Relaxed surfaces of TiS2 (P-3m1)

Miller indices refer to the conventional cell with roughly a = 3.4 Å, c = 5.7 Å. A slab's termination, or an adsorbate's site, needn't be the most stable one. Unless it was free, the lattice is the bulk crystal's, which may come from another functional.

A (0001) slab (4 S and 2 Ti atoms), relaxed in r2SCAN:
6
Lattice="3.3882 0 0 -1.6941 2.9343 0 0 0 23.1998" pbc="T T F"
S 1.694 0.978 7.199
Ti 0 0 8.617
S 0 1.956 10.032
S 1.694 0.978 13.168
Ti 0 0 14.583
S 0 1.956 16.001

A (0001) slab with H added as an adsorbate (1 H, 12 S and 6 Ti atoms), relaxed in r2SCAN with the first 9 atoms held:
19
Lattice="0 5.8686 0 -5.0823 2.9343 0 0 0 23.1998" pbc="T T F"
S -1.694 0.978 5.949
S -3.388 3.912 5.949
S 0 3.912 5.949
Ti 0 0 7.367
Ti -1.694 2.934 7.367
Ti -3.388 5.869 7.367
S -3.388 1.956 8.782
S 0 1.956 8.782
S -1.694 4.89 8.782
S -1.649 1 11.904
S -3.433 3.934 11.904
S 0 3.856 11.905
Ti -1.814 3 13.289
Ti 0 5.726 13.288
Ti -3.268 5.934 13.289
S 0 1.952 14.671
S -1.694 4.886 14.77
S -3.388 7.82 14.77
H 0 1.948 16.013
